Relaxed crystal structures

Hf5Zr20C25O (I4), no spin, relaxed in r2SCAN:
{"group": "I4", "cell": {"a": 7.422, "c": 23.905}, "sites": [["Hf", "2a", 0, 0, -0.012], ["C", "2a", 0, 0, 0.0734], ["C", "2a", 0, 0, 0.1257], ["Zr", "2a", 0, 0, 0.2124], ["C", "2a", 0, 0, 0.3051], ["Zr", "2a", 0, 0, 0.4012], ["C", "2a", 0, 0, 0.5011], ["Zr", "2a", 0, 0, 0.5957], ["O", "2a", 0, 0, 0.6997], ["Zr", "2a", 0, 0, 0.8016], ["C", "2a", 0, 0, 0.8952], ["Hf", "8c", 0.3997, 0.8009, -0.0015], ["C", "8c", 0.3999, 0.7988, 0.0997], ["Zr", "8c", 0.398, 0.8055, 0.2007], ["C", "8c", 0.4002, 0.798, 0.2995], ["Zr", "8c", 0.3991, 0.8026, 0.3996], ["C", "8c", 0.3996, 0.8017, 0.4984], ["Zr", "8c", 0.3958, 0.8067, 0.5989], ["C", "8c", 0.4005, 0.8037, 0.7015], ["Zr", "8c", 0.3981, 0.8017, 0.8018], ["C", "8c", 0.4001, 0.8001, 0.9007]]}

Hf5Zr20C25N (I4), no spin, relaxed in r2SCAN:
{"group": "I4", "cell": {"a": 7.421, "c": 23.891}, "sites": [["Hf", "2a", 0, 0, -0.012], ["C", "2a", 0, 0, 0.0735], ["C", "2a", 0, 0, 0.1259], ["Zr", "2a", 0, 0, 0.2124], ["C", "2a", 0, 0, 0.3053], ["Zr", "2a", 0, 0, 0.4018], ["C", "2a", 0, 0, 0.501], ["Zr", "2a", 0, 0, 0.5989], ["N", "2a", 0, 0, 0.6998], ["Zr", "2a", 0, 0, 0.7998], ["C", "2a", 0, 0, 0.8957], ["Hf", "8c", 0.3998, 0.8001, -0.0008], ["C", "8c", 0.3999, 0.8, 0.0997], ["Zr", "8c", 0.4, 0.8001, 0.2008], ["C", "8c", 0.4003, 0.799, 0.3001], ["Zr", "8c", 0.3993, 0.8022, 0.3996], ["C", "8c", 0.3994, 0.8016, 0.4987], ["Zr", "8c", 0.3968, 0.8069, 0.5995], ["C", "8c", 0.3993, 0.8027, 0.7016], ["Zr", "8c", 0.3989, 0.802, 0.8018], ["C", "8c", 0.4002, 0.8002, 0.901]]}

HfZr4C5 (I4/mmm), relaxed in PBEsol:
{"group": "I4/mmm", "cell": {"a": 3.293, "c": 23.288}, "sites": [["Hf", "2a", 0, 0, 0], ["Zr", "4e", 0, 0, 0.1998], ["Zr", "4e", 0, 0, 0.4005], ["C", "2b", 0, 0, 0.5], ["C", "4e", 0, 0, 0.0992], ["C", "4e", 0, 0, 0.3002]]}
